Relaxed structures: I-42d ZnGeAs2(101) on P63/mmc InGaO3(11-20)

2 cells of ZnGeAs2(101) on 1 of InGaO3(11-20), with [010] along [1-100]; the film is strained by +1.7% and −3.9% in the plane and +0.5% along its normal. The learned potential PET-MAD placed the film on the substrate, for up to three pairs of terminations. DFT then relaxed up to 6 Å on each side of the interface, with the rest of the substrate held and the rest of the film rigid, and the same atoms of each slab alone.

The interface (40 As, 22 Ga, 20 Ge, 22 In, 66 O and 20 Zn atoms), relaxed in r2SCAN+rVV10:
190
Lattice="5.753 0 0 0 12.0271 0 0 0 57.6" pbc="T T F"
O 4.141 1.071 7.126
O 3.847 4.84 7.077
O 1.613 7.084 7.126
O 1.907 10.853 7.081
O 0.245 3.335 7.184
O 5.511 9.346 7.183
In 0.028 5.654 7.282
In 5.726 11.667 7.282
Ga 4.187 2.96 7.358
Ga 1.568 8.974 7.358
In 2.872 0.064 8.701
O 0.965 1.006 8.722
In 2.881 6.08 8.7
O 4.788 7.021 8.721
O 2.98 2.9 8.827
Ga 1.085 2.981 8.813
O 2.774 8.911 8.826
Ga 4.669 8.995 8.812
O 1.109 4.961 8.987
O 4.646 10.973 8.986
O 0.05 2.939 10.447
O 3.876 4.973 10.442
O 5.703 8.95 10.447
O 1.877 10.986 10.442
In 5.741 0.053 10.493
O 3.823 1.057 10.497
Ga 3.882 3.018 10.508
In 0.012 6.068 10.492
O 1.93 7.071 10.496
Ga 1.872 9.032 10.508
In 2.877 0 12.13
O 0.959 1.052 12.13
Ga 0.959 3.007 12.13
O 2.877 3.007 12.13
O 0.959 4.962 12.13
In 2.877 6.014 12.13
O 4.794 7.065 12.13
O 2.877 9.02 12.13
Ga 4.794 9.02 12.13
O 4.794 10.976 12.13
In 0 0 13.79
O 3.835 1.052 13.79
O 0 3.007 13.79
Ga 3.835 3.007 13.79
O 3.835 4.962 13.79
In 0 6.014 13.79
O 1.918 7.065 13.79
O 0 9.02 13.79
Ga 1.918 9.02 13.79
O 1.918 10.976 13.79
In 2.877 0 15.451
O 0.959 1.052 15.451
Ga 0.959 3.007 15.451
O 2.877 3.007 15.451
O 0.959 4.962 15.451
In 2.877 6.014 15.451
O 4.794 7.065 15.451
O 2.877 9.02 15.451
Ga 4.794 9.02 15.451
O 4.794 10.976 15.451
In 0 0 17.112
O 3.835 1.052 17.112
O 0 3.007 17.112
Ga 3.835 3.007 17.112
O 3.835 4.962 17.112
In 0 6.014 17.112
O 1.918 7.065 17.112
O 0 9.02 17.112
Ga 1.918 9.02 17.112
O 1.918 10.976 17.112
In 2.877 0 18.773
O 0.959 1.052 18.773
Ga 0.959 3.007 18.773
O 2.877 3.007 18.773
O 0.959 4.962 18.773
In 2.877 6.014 18.773
O 4.794 7.065 18.773
O 2.877 9.02 18.773
Ga 4.794 9.02 18.773
O 4.794 10.976 18.773
Ga 3.852 2.994 20.406
O 0.01 3.053 20.418
O 3.804 4.952 20.412
In 5.719 5.988 20.426
O 5.723 9.082 20.432
O 1.946 10.939 20.404
In 0.021 11.988 20.403
O 3.866 1.04 20.457
O 1.884 7.076 20.476
Ga 1.889 9.001 20.468
O 1.13 1.059 21.917
O 4.604 7.114 21.918
Ga 0.991 3.071 22.056
O 2.907 3.104 22.07
In 2.819 5.945 22.123
Ga 4.719 9.072 22.081
In 2.905 11.893 22.084
O 0.883 5.021 22.171
O 2.774 9.166 22.237
O 4.868 11.023 22.158
In 0.084 0.414 23.632
O 5.746 2.69 23.575
Ga 3.943 3.052 23.633
O 5.683 8.749 23.623
In 5.599 6.497 23.711
O 3.806 0.918 23.814
O 4.022 5.082 23.771
O 1.887 6.963 23.917
Ga 1.713 9.077 23.898
O 1.735 11.094 23.898
Zn 2.966 11.924 25.203
Zn 2.683 5.796 25.335
As 2.816 3.344 25.698
As 4.062 7.504 26.243
As 1.073 1.652 26.284
Ge 2.228 9.069 26.504
Ge 4.92 3.221 27.049
As 0.711 5.121 27.332
As 3.618 11.007 27.317
Ge 5.118 6.857 28.247
Ge 2.279 0.781 28.265
As 0.939 8.651 28.628
As 3.692 2.592 29.004
Zn 2.141 4.474 29.277
Zn 5.136 10.388 29.282
As 0.774 0.211 30.051
As 3.645 6.275 30.058
Zn 2.218 8.146 30.64
Zn 5.191 2.062 30.776
As 0.815 3.932 31.292
As 3.691 9.946 31.292
Ge 5.112 5.749 31.923
Ge 2.235 11.762 31.923
As 3.682 1.549 32.556
As 0.806 7.563 32.556
Ge 2.233 3.363 33.19
Ge 5.109 9.376 33.19
As 3.693 5.176 33.817
As 0.816 11.189 33.817
Zn 5.096 0.97 34.46
Zn 2.219 6.984 34.46
As 0.833 2.774 35.091
As 3.709 8.788 35.091
Zn 5.094 4.577 35.724
Zn 2.217 10.591 35.724
As 3.691 0.374 36.362
As 0.815 6.387 36.362
Ge 2.235 2.19 36.993
Ge 5.112 8.204 36.993
As 3.682 4.005 37.626
As 0.806 10.018 37.626
Ge 2.233 5.818 38.26
Ge 5.109 11.831 38.26
As 0.816 1.617 38.887
As 3.693 7.631 38.887
Zn 5.096 3.425 39.53
Zn 2.219 9.439 39.53
As 0.833 5.229 40.161
As 3.709 11.243 40.161
Zn 2.217 1.019 40.794
Zn 5.094 7.032 40.794
As 3.691 2.829 41.432
As 0.815 8.842 41.432
Ge 2.235 4.645 42.063
Ge 5.112 10.659 42.063
As 0.806 0.446 42.696
As 3.682 6.46 42.696
Ge 5.109 2.259 43.33
Ge 2.233 8.273 43.33
As 0.816 4.073 43.957
As 3.693 10.086 43.957
Zn 5.096 5.88 44.6
Zn 2.219 11.894 44.6
As 3.688 1.694 45.208
As 0.839 7.703 45.243
Zn 2.143 3.424 45.923
Zn 5.119 9.534 45.863
As 3.607 5.307 46.442
As 0.811 11.369 46.493
Ge 5.086 1.176 47.124
Ge 2.265 7.192 47.181
As 3.692 9.038 47.773
Ge 5.411 4.869 47.917
As 0.854 2.86 47.982
Ge 2.219 10.883 48.446
As 3.53 0.86 49.003
As 0.975 6.443 49.122
Zn 5.553 8.556 49.262
Zn 5.187 11.551 49.953
As 1.163 10.139 50.508

The strained slab of I-42d ZnGeAs2(101) alone (40 As, 20 Ge and 20 Zn atoms), relaxed in r2SCAN+rVV10:
80
Lattice="5.753 0 0 0 12.0271 0 0 0 40.32" pbc="T T F"
As 4.019 3.867 7.266
Zn 2.285 2.455 7.818
Zn 2.658 5.441 8.533
As 3.822 7.565 8.678
As 0.618 1.141 8.8
Ge 5.057 3.144 9.349
As 3.686 11.162 9.81
Ge 2.521 9.139 9.906
As 0.782 4.981 10.002
Ge 5.111 6.823 10.621
Ge 2.177 0.834 10.674
As 3.646 2.669 11.293
As 0.7 8.705 11.349
Zn 2.192 4.491 11.928
Zn 4.99 10.591 11.865
As 3.682 6.314 12.537
As 0.772 0.31 12.573
Zn 5.054 2.134 13.19
Zn 2.21 8.127 13.217
As 0.766 3.958 13.829
As 3.643 9.972 13.829
Ge 5.063 5.775 14.46
Ge 2.186 11.788 14.46
As 3.633 1.576 15.093
As 0.757 7.589 15.093
Ge 2.184 3.389 15.727
Ge 5.06 9.402 15.727
As 3.644 5.202 16.354
As 0.767 11.216 16.354
Zn 5.047 0.997 16.997
Zn 2.17 7.01 16.997
As 0.784 2.8 17.628
As 3.66 8.814 17.628
Zn 5.045 4.603 18.261
Zn 2.168 10.617 18.261
As 3.643 0.4 18.899
As 0.766 6.414 18.899
Ge 2.186 2.216 19.53
Ge 5.063 8.23 19.53
As 3.633 4.031 20.163
As 0.757 10.044 20.163
Ge 2.184 5.844 20.797
Ge 5.06 11.858 20.797
As 0.767 1.644 21.424
As 3.644 7.657 21.424
Zn 5.047 3.452 22.067
Zn 2.17 9.465 22.067
As 0.784 5.256 22.698
As 3.66 11.269 22.698
Zn 2.168 1.045 23.331
Zn 5.045 7.059 23.331
As 3.643 2.855 23.969
As 0.766 8.869 23.969
Ge 2.186 4.672 24.6
Ge 5.063 10.685 24.6
As 0.757 0.472 25.233
As 3.633 6.486 25.233
Ge 5.06 2.286 25.867
Ge 2.184 8.299 25.867
As 0.767 4.099 26.494
As 3.644 10.113 26.494
Zn 5.047 5.907 27.137
Zn 2.17 11.92 27.137
As 3.639 1.72 27.745
As 0.79 7.729 27.78
Zn 5.07 9.56 28.399
Zn 2.094 3.45 28.46
As 3.558 5.333 28.979
As 0.762 11.395 29.029
Ge 5.037 1.202 29.661
Ge 2.216 7.218 29.717
As 3.643 9.064 30.31
As 0.805 2.886 30.519
Ge 5.362 4.895 30.453
Ge 2.17 10.91 30.983
As 3.482 0.886 31.539
As 0.926 6.469 31.659
Zn 5.504 8.582 31.799
Zn 5.138 11.577 32.489
As 1.114 10.165 33.045
